Relaxed structures: P6/mmm TaB2(10-12) on Fm-3m Pt(100)

2 cells of TaB2(10-12) on 5 of Pt(100), with [10-1-1] along [01-3]; the film is strained by +0.9% and −0.9% in the plane and +0.0% along its normal. The learned potential PET-MAD placed the film on the substrate, for up to three pairs of terminations. DFT then relaxed up to 6 Å on each side of the interface, with the rest of the substrate held and the rest of the film rigid, and the same atoms of each slab alone.

The interface (32 B, 30 Pt and 16 Ta atoms), relaxed in r2SCAN+rVV10:
78
Lattice="2.7828 5.5655 0 -5.5655 2.7828 0 0 0 35.84" pbc="T T F"
Pt -1.391 1.393 6.889
Pt -4.174 4.176 6.889
Pt -1.391 4.176 6.889
Pt 1.392 4.176 6.889
Pt -1.391 6.959 6.889
Pt 0 0 8.801
Pt -2.783 2.783 8.801
Pt 0 2.782 8.801
Pt -2.783 5.565 8.801
Pt 0 5.565 8.801
Pt -1.392 1.392 10.762
Pt -4.175 4.174 10.762
Pt -1.392 4.174 10.762
Pt 1.39 4.174 10.762
Pt -1.392 6.957 10.762
Pt -2.776 2.769 12.709
Pt -0.002 2.78 12.714
Pt -2.771 5.56 12.69
Pt -0.011 5.554 12.735
Pt 2.763 5.563 12.693
Pt -1.417 6.972 14.642
Pt -1.357 1.418 14.68
Pt -1.444 4.116 14.71
Pt 1.379 4.102 14.657
Pt -4.17 4.191 14.65
Pt -0.024 5.522 16.457
Pt -5.508 2.812 16.57
Pt -2.781 2.795 16.79
Pt -2.951 5.497 16.785
Pt -0.064 2.8 17.258
Ta 1.405 4.81 18.544
Ta -1.312 6.314 18.538
B -0.329 1.346 18.794
B -3.073 2.768 18.883
B -4.808 2.813 19.32
B -2.003 1.395 19.372
Ta -3.76 4.874 19.838
Ta -0.999 3.472 19.893
B 0.069 5.588 20.307
B -2.712 6.991 20.298
B -1.668 5.601 20.741
B 1.118 4.207 20.767
Ta -0.603 0.74 21.254
Ta -3.393 2.144 21.27
B 0.435 2.837 21.678
B -2.353 4.24 21.687
B -1.29 2.869 22.166
B -4.072 4.261 22.162
Ta -0.24 4.967 22.623
Ta -3.023 6.358 22.622
B -1.964 1.517 23.105
B -4.747 2.91 23.108
B 1.876 5.718 23.565
B -0.909 7.109 23.569
Ta 0.144 2.259 24.044
Ta -2.639 3.65 24.044
B 1.202 4.373 24.495
B -1.58 5.765 24.495
B -0.527 4.393 24.954
B -3.31 5.785 24.954
Ta 0.522 6.488 25.452
Ta -2.261 7.879 25.452
B -1.208 3.032 25.888
B -3.991 4.423 25.888
B -0.166 1.637 26.352
B -2.949 3.028 26.352
Ta 0.908 3.782 26.777
Ta -1.875 5.173 26.777
B 1.945 5.856 27.452
B -0.837 7.248 27.452
B 0.226 5.895 27.912
B -2.557 7.286 27.912
Ta -1.474 2.497 28.134
Ta -4.257 3.888 28.134
B -0.469 4.507 28.714
B -3.251 5.898 28.714
B 0.573 3.11 28.964
B -2.209 4.502 28.964

The strained slab of P6/mmm TaB2(10-12) alone (32 B and 16 Ta atoms), relaxed in r2SCAN+rVV10:
48
Lattice="2.7828 5.5655 0 -5.5655 2.7828 0 0 0 24" pbc="T T F"
Ta 1.499 4.929 6.847
Ta -1.284 6.32 6.847
B -1.909 1.591 6.983
B -4.691 2.983 6.984
B -0.249 1.433 7.124
B -3.031 2.824 7.124
Ta -0.96 3.489 8.079
Ta -3.743 4.88 8.079
B 0.092 5.593 8.54
B -2.691 6.984 8.54
B 1.14 4.212 8.987
B -1.642 5.603 8.987
Ta -0.591 0.749 9.465
Ta -3.374 2.141 9.465
B 0.459 2.848 9.902
B -2.324 4.24 9.902
B -1.27 2.869 10.354
B -4.053 4.261 10.354
Ta -0.214 4.982 10.844
Ta -2.996 6.374 10.844
B -1.944 1.522 11.3
B -4.726 2.914 11.3
B 1.899 5.729 11.787
B -0.884 7.12 11.787
Ta 0.165 2.262 12.254
Ta -2.618 3.654 12.254
B 1.223 4.377 12.704
B -1.56 5.769 12.704
B -0.506 4.397 13.163
B -3.289 5.788 13.163
Ta 0.542 6.492 13.661
Ta -2.24 7.883 13.661
B -1.187 3.036 14.097
B -3.97 4.427 14.097
B -0.145 1.64 14.561
B -2.928 3.032 14.561
Ta 0.929 3.785 14.986
Ta -1.854 5.177 14.986
B 1.966 5.86 15.661
B -0.817 7.252 15.661
B 0.247 5.899 16.121
B -2.536 7.29 16.121
Ta -1.453 2.501 16.344
Ta -4.236 3.892 16.344
B -0.448 4.511 16.923
B -3.23 5.902 16.923
B 0.594 3.114 17.173
B -2.188 4.505 17.173

The interface (32 B, 30 Pt and 16 Ta atoms), relaxed in r2SCAN+rVV10:
78
Lattice="2.7828 5.5655 0 -5.5655 2.7828 0 0 0 35.84" pbc="T T F"
Pt -1.391 1.393 7.043
Pt -4.174 4.176 7.043
Pt -1.391 4.176 7.043
Pt 1.392 4.176 7.043
Pt -1.391 6.959 7.043
Pt 0 0 8.955
Pt -2.783 2.783 8.955
Pt 0 2.782 8.955
Pt -2.783 5.565 8.955
Pt 0 5.565 8.955
Pt -1.392 1.392 10.916
Pt -4.175 4.174 10.916
Pt -1.392 4.174 10.916
Pt 1.39 4.174 10.916
Pt -1.392 6.957 10.916
Pt -0.012 0.007 12.858
Pt -2.795 2.787 12.857
Pt -0.007 2.78 12.866
Pt -2.786 5.572 12.87
Pt -0.004 5.571 12.865
Pt -1.418 4.148 14.794
Pt -4.218 4.163 14.844
Pt 1.369 4.19 14.812
Pt -1.365 7.018 14.825
Pt -1.435 1.385 14.864
Pt -2.704 5.608 16.672
Pt -0.104 2.723 16.798
Pt 2.718 5.548 16.935
Pt 0.019 5.654 16.907
Pt -2.947 2.798 17.148
B -0.861 4.244 18.207
B -3.722 5.75 18.397
B -2.594 4.372 18.637
B 0.198 2.974 18.839
Ta -1.522 6.551 19.103
Ta 1.304 5.126 19.228
B -3.244 3.005 19.5
B -0.463 1.634 19.691
B -2.169 1.686 20.064
B -4.949 3.068 20.069
Ta -1.134 3.796 20.581
Ta -3.888 5.149 20.588
B -0.076 5.901 20.995
B -2.836 7.287 21.032
B 0.988 4.511 21.488
B -1.795 5.919 21.462
Ta -0.753 1.053 22.017
Ta -3.521 2.442 22.025
B 0.308 3.165 22.446
B -2.475 4.552 22.447
B -1.421 3.182 22.916
B -4.208 4.567 22.921
Ta -0.374 5.283 23.368
Ta -3.151 6.67 23.363
B -2.102 1.82 23.855
B -4.884 3.211 23.855
B 1.74 6.024 24.32
B -1.042 7.416 24.32
Ta 0.012 2.567 24.802
Ta -2.771 3.959 24.802
B 1.069 4.681 25.251
B -1.714 6.072 25.251
B -0.664 4.695 25.708
B -3.447 6.086 25.708
Ta -2.393 1.234 26.168
Ta -5.175 2.625 26.168
B -1.343 3.337 26.652
B -4.126 4.728 26.652
B -0.3 1.945 27.105
B -3.083 3.336 27.105
Ta 0.772 4.088 27.535
Ta -2.011 5.48 27.535
B -1.004 0.535 28.31
B -3.787 1.926 28.31
B 0.082 6.183 28.466
B -2.701 7.574 28.466
Ta -1.659 2.706 28.814
Ta -4.442 4.098 28.814

The strained slab of P6/mmm TaB2(10-12) alone (32 B and 16 Ta atoms), relaxed in r2SCAN+rVV10:
48
Lattice="2.7828 5.5655 0 -5.5655 2.7828 0 0 0 24" pbc="T T F"
B -0.791 4.463 6.77
B -3.573 5.855 6.77
B 0.255 3.076 7.03
B -2.528 4.467 7.03
Ta 1.267 5.101 7.633
Ta -1.516 6.492 7.633
B -0.435 1.696 7.868
B -3.218 3.087 7.868
B -2.154 1.737 8.336
B -4.936 3.129 8.336
Ta -1.119 3.807 8.996
Ta -3.902 5.198 8.996
B -0.048 5.949 9.39
B -2.83 7.341 9.39
B 0.994 4.554 9.857
B -1.789 5.946 9.857
Ta -0.739 1.089 10.36
Ta -3.522 2.48 10.36
B 0.317 3.201 10.821
B -2.465 4.593 10.821
B -1.416 3.213 11.288
B -4.199 4.604 11.288
Ta -0.362 5.321 11.731
Ta -3.145 6.712 11.731
B -2.092 1.861 12.217
B -4.875 3.252 12.217
B 1.75 6.066 12.682
B -1.033 7.457 12.682
Ta 0.021 2.608 13.164
Ta -2.761 4 13.164
B 1.078 4.722 13.614
B -1.705 6.113 13.614
B -0.655 4.736 14.071
B -3.437 6.127 14.071
Ta -2.383 1.275 14.53
Ta -5.166 2.667 14.53
B -1.334 3.378 15.014
B -4.117 4.77 15.014
B -0.291 1.986 15.468
B -3.073 3.377 15.468
Ta 0.781 4.129 15.897
Ta -2.002 5.521 15.897
B -0.995 0.576 16.672
B -3.777 1.968 16.672
B 0.091 6.224 16.828
B -2.692 7.615 16.828
Ta -1.65 2.747 17.177
Ta -4.433 4.139 17.177
